Relaxed point defects in W3MoS8 (P-6m2)

Each is one defect in a periodic cell, named by the atoms that it adds and removes. Nearby atoms may have rearranged, and its site needn't be the most stable one. Unless it was free, the lattice is the bulk crystal's, which may come from another functional.

One S vacancy (Mo9S71W27), relaxed in r2SCAN+D4:
107
Lattice="-9.5172 0 0 4.7586 -8.2421 0 0 0 25.0708" pbc="T T T"
W -3.172 -5.495 0
W 0 -5.495 0
W 3.172 -5.495 0
W -4.759 -2.747 0
W -1.586 -2.747 0
W 1.586 -2.747 0
W -6.345 0 0
W -3.172 0 0
W 0 0 0
S -4.759 -6.411 1.56
S -1.586 -6.411 1.56
S 1.586 -6.411 1.56
S -6.345 -3.663 1.56
S -3.172 -3.663 1.56
S 0 -3.663 1.56
S -7.931 -0.916 1.56
S -4.759 -0.916 1.56
S -1.586 -0.916 1.56
S -3.171 -5.494 4.713
S 0 -5.494 4.717
S 3.171 -5.494 4.713
S -4.759 -2.747 4.716
S -1.586 -2.748 4.717
S 1.586 -2.748 4.717
S -6.344 0 4.716
S -3.173 0 4.716
S 0 -0.002 4.713
W -4.759 -6.411 6.27
W -1.587 -6.411 6.276
W 1.587 -6.411 6.276
W -6.344 -3.664 6.276
W -3.173 -3.664 6.276
W 0 -3.663 6.278
W -7.931 -0.915 6.276
W -4.759 -0.916 6.277
W -1.586 -0.915 6.276
S -4.759 -8.238 7.834
S -6.341 -5.497 7.834
S -3.176 -5.497 7.834
S 0 -5.496 7.837
S -7.93 -2.747 7.837
S -4.759 -2.748 7.836
S -1.587 -2.747 7.837
S -6.345 0 7.836
S -3.172 0 7.836
S 0 -3.663 10.939
S -1.651 -6.417 10.973
S 1.651 -6.417 10.973
S -6.307 -3.716 10.973
S -3.21 -3.716 10.973
S -7.958 -0.856 10.973
S -4.759 -0.916 10.989
S -1.559 -0.856 10.973
Mo -1.607 -8.23 12.529
Mo 1.607 -8.23 12.529
Mo 0 -5.492 12.498
Mo -4.759 -2.772 12.529
Mo -1.584 -2.749 12.498
Mo 1.584 -2.749 12.498
Mo -4.759 -8.198 12.552
Mo -6.306 -5.517 12.552
Mo -3.211 -5.517 12.552
S 0 -3.663 14.041
S -4.759 -6.411 14.103
S -1.594 -6.387 14.077
S 1.594 -6.387 14.077
S -6.361 -3.681 14.077
S -3.156 -3.681 14.077
S -7.955 -0.921 14.077
S -4.759 -0.916 14.068
S -1.562 -0.921 14.077
S -3.172 -5.495 17.232
S 0 -5.494 17.232
S 3.172 -5.495 17.232
S -4.759 -2.747 17.232
S -1.586 -2.748 17.232
S 1.586 -2.748 17.232
S -6.345 0 17.232
S -3.173 0 17.232
S 0 0 17.232
W -4.759 -6.411 18.792
W -1.586 -6.411 18.792
W 1.586 -6.411 18.792
W -6.345 -3.663 18.792
W -3.172 -3.663 18.792
W 0 -3.663 18.793
W -7.931 -0.916 18.792
W -4.759 -0.916 18.792
W -1.586 -0.916 18.792
S -3.172 -5.495 20.353
S 0 -5.495 20.353
S 3.172 -5.495 20.353
S -4.759 -2.747 20.353
S -1.586 -2.747 20.353
S 1.586 -2.747 20.353
S -6.345 0 20.353
S -3.172 0 20.353
S 0 0 20.353
S -4.759 -6.411 23.51
S -1.586 -6.411 23.51
S 1.586 -6.411 23.51
S -6.345 -3.663 23.51
S -3.172 -3.663 23.51
S 0 -3.663 23.51
S -7.931 -0.916 23.51
S -4.759 -0.916 23.51
S -1.586 -0.916 23.51
